Relaxed surfaces of CuZn3Ni4 (P4/mmm)

Miller indices refer to the conventional cell with roughly a = 5.3 Å, c = 3.2 Å. A slab's termination, or an adsorbate's site, needn't be the most stable one. Unless it was free, the lattice is the bulk crystal's, which may come from another functional.

A (201) slab (4 Cu, 16 Ni and 12 Zn atoms), relaxed in RPBE:
32
Lattice="5.4035 0 0 0 8.6303 0 0 0 20.4721" pbc="T T F"
Zn 2.702 2.628 6.908
Zn 2.702 6.946 6.948
Cu 0 2.621 7.026
Zn 0 6.922 6.985
Ni 1.346 0.468 7.218
Ni 4.057 0.468 7.218
Ni 1.352 4.78 7.193
Ni 4.051 4.78 7.193
Ni 1.356 3.1 9.094
Ni 4.048 3.1 9.094
Ni 1.341 7.413 9.131
Ni 4.062 7.413 9.131
Cu 0 5.28 9.235
Zn 2.702 5.292 9.236
Zn 0 0.975 9.273
Zn 2.702 0.974 9.259
Zn 0 3.513 11.199
Zn 2.702 3.514 11.213
Cu 0 7.838 11.237
Zn 2.702 7.826 11.236
Ni 1.341 5.705 11.341
Ni 4.062 5.705 11.341
Ni 1.356 1.387 11.378
Ni 4.048 1.387 11.378
Ni 1.346 4.019 13.254
Ni 4.057 4.019 13.254
Ni 1.352 8.337 13.279
Ni 4.051 8.337 13.279
Cu 0 1.866 13.446
Zn 0 6.196 13.487
Zn 2.702 6.172 13.525
Zn 2.702 1.86 13.564

A (201) slab with H added as an adsorbate (4 Cu, 1 H, 16 Ni and 12 Zn atoms), relaxed in RPBE with the first 16 atoms held:
33
Lattice="5.4035 0 0 0 8.6303 0 0 0 20.4721" pbc="T T F"
Zn 2.702 2.628 5.658
Zn 0 6.922 5.735
Zn 2.702 6.946 5.698
Cu 0 2.621 5.776
Ni 1.352 4.78 5.943
Ni 4.051 4.78 5.943
Ni 1.346 0.468 5.968
Ni 4.057 0.468 5.968
Ni 1.356 3.1 7.844
Ni 4.048 3.1 7.844
Ni 1.341 7.413 7.881
Ni 4.062 7.413 7.881
Zn 0 0.975 8.023
Zn 2.702 0.974 8.009
Cu 0 5.28 7.985
Zn 2.702 5.292 7.986
Zn 0 3.516 9.946
Zn 2.702 3.506 9.984
Cu 0 7.827 9.977
Zn 2.702 7.822 9.974
Ni 1.351 1.383 10.125
Ni 4.053 1.383 10.125
Ni 1.344 5.699 10.087
Ni 4.06 5.699 10.087
Ni 1.336 4.007 12.05
Ni 4.067 4.007 12.05
Ni 1.35 8.324 12.006
Ni 4.054 8.324 12.006
Cu 0 1.841 12.232
Zn 0 6.2 12.22
Zn 2.702 1.839 12.309
Zn 2.702 6.163 12.258
H 0 3.478 12.947

A (201) slab with H added as an adsorbate (4 Cu, 1 H, 16 Ni and 12 Zn atoms), relaxed in RPBE with the first 16 atoms held:
33
Lattice="5.4035 0 0 0 8.6303 0 0 0 20.4721" pbc="T T F"
Zn 2.702 2.628 5.658
Zn 0 6.922 5.735
Zn 2.702 6.946 5.698
Cu 0 2.621 5.776
Ni 1.352 4.78 5.943
Ni 4.051 4.78 5.943
Ni 1.346 0.468 5.968
Ni 4.057 0.468 5.968
Ni 1.356 3.1 7.844
Ni 4.048 3.1 7.844
Ni 1.341 7.413 7.881
Ni 4.062 7.413 7.881
Zn 0 0.975 8.023
Zn 2.702 0.974 8.009
Cu 0 5.28 7.985
Zn 2.702 5.292 7.986
Zn 0 3.508 9.933
Zn 2.702 3.503 9.955
Cu 0 7.834 10.018
Zn 2.702 7.825 9.982
Ni 1.352 1.38 10.125
Ni 4.051 1.38 10.125
Ni 1.343 5.699 10.087
Ni 4.061 5.699 10.087
Ni 1.337 3.984 11.988
Ni 4.066 3.984 11.988
Ni 1.378 8.301 12.074
Ni 4.025 8.301 12.074
Cu 0 1.827 12.18
Zn 0 6.161 12.23
Zn 2.702 1.855 12.293
Zn 2.702 6.094 12.26
H 2.702 7.97 13.026

A (201) slab with H added as an adsorbate (4 Cu, 1 H, 16 Ni and 12 Zn atoms), relaxed in RPBE with the first 16 atoms held:
33
Lattice="5.4035 0 0 0 8.6303 0 0 0 20.4721" pbc="T T F"
Zn 2.702 2.628 5.658
Zn 0 6.922 5.735
Zn 2.702 6.946 5.698
Cu 0 2.621 5.776
Ni 1.352 4.78 5.943
Ni 4.051 4.78 5.943
Ni 1.346 0.468 5.968
Ni 4.057 0.468 5.968
Ni 1.356 3.1 7.844
Ni 4.048 3.1 7.844
Ni 1.341 7.413 7.881
Ni 4.062 7.413 7.881
Zn 0 0.975 8.023
Zn 2.702 0.974 8.009
Cu 0 5.28 7.985
Zn 2.702 5.292 7.986
Zn 0 3.495 9.943
Zn 2.702 3.503 9.952
Cu 0 7.824 9.979
Zn 2.702 7.812 9.986
Ni 1.358 1.376 10.13
Ni 4.046 1.376 10.13
Ni 1.338 5.694 10.095
Ni 4.065 5.694 10.095
Ni 1.346 3.956 11.99
Ni 4.058 3.956 11.99
Ni 1.366 8.277 12.064
Ni 4.038 8.277 12.064
Cu 0 1.818 12.241
Zn 0 6.118 12.234
Zn 2.702 1.821 12.32
Zn 2.702 6.102 12.277
H 0 0.097 12.906

A (201) slab with CO added as an adsorbate (1 C, 4 Cu, 16 Ni, 1 O and 12 Zn atoms), relaxed in RPBE with the first 16 atoms held:
34
Lattice="5.4035 0 0 0 8.6303 0 0 0 20.4721" pbc="T T F"
Zn 2.702 2.628 5.658
Zn 0 6.922 5.735
Zn 2.702 6.946 5.698
Cu 0 2.621 5.776
Ni 1.352 4.78 5.943
Ni 4.051 4.78 5.943
Ni 1.346 0.468 5.968
Ni 4.057 0.468 5.968
Ni 1.356 3.1 7.844
Ni 4.048 3.1 7.844
Ni 1.341 7.413 7.881
Ni 4.062 7.413 7.881
Zn 0 0.975 8.023
Zn 2.702 0.974 8.009
Cu 0 5.28 7.985
Zn 2.702 5.292 7.986
Zn 0 3.5 9.943
Zn 2.702 3.496 9.999
Cu 0 7.814 9.977
Zn 2.702 7.797 9.962
Ni 1.35 1.371 10.125
Ni 4.054 1.371 10.125
Ni 1.339 5.67 10.099
Ni 4.064 5.67 10.099
Ni 1.369 8.288 11.999
Ni 4.035 8.288 11.999
Ni 1.29 3.963 12.117
Ni 4.114 3.963 12.117
Cu 0 1.773 12.235
Zn 0 6.212 12.208
Zn 2.702 1.802 12.298
Zn 2.702 6.121 12.264
C 0 3.595 13.498
O 0 3.572 14.686

A (201) slab with CO added as an adsorbate (1 C, 4 Cu, 16 Ni, 1 O and 12 Zn atoms), relaxed in RPBE with the first 16 atoms held:
34
Lattice="5.4035 0 0 0 8.6303 0 0 0 20.4721" pbc="T T F"
Zn 2.702 2.628 5.658
Zn 0 6.922 5.735
Zn 2.702 6.946 5.698
Cu 0 2.621 5.776
Ni 1.352 4.78 5.943
Ni 4.051 4.78 5.943
Ni 1.346 0.468 5.968
Ni 4.057 0.468 5.968
Ni 1.356 3.1 7.844
Ni 4.048 3.1 7.844
Ni 1.341 7.413 7.881
Ni 4.062 7.413 7.881
Zn 0 0.975 8.023
Zn 2.702 0.974 8.009
Cu 0 5.28 7.985
Zn 2.702 5.292 7.986
Zn 0 3.495 9.938
Zn 2.702 3.489 9.935
Cu 0 7.817 9.969
Zn 2.702 7.82 10.017
Ni 1.348 1.362 10.136
Ni 4.055 1.362 10.136
Ni 1.345 5.697 10.095
Ni 4.058 5.697 10.095
Ni 1.369 3.922 11.975
Ni 4.035 3.922 11.975
Ni 1.287 8.25 12.138
Ni 4.117 8.25 12.138
Cu 0 1.826 12.235
Zn 0 6.018 12.221
Zn 2.702 1.772 12.307
Zn 2.702 6.089 12.285
C 0 8.453 13.536
O 0 8.53 14.721
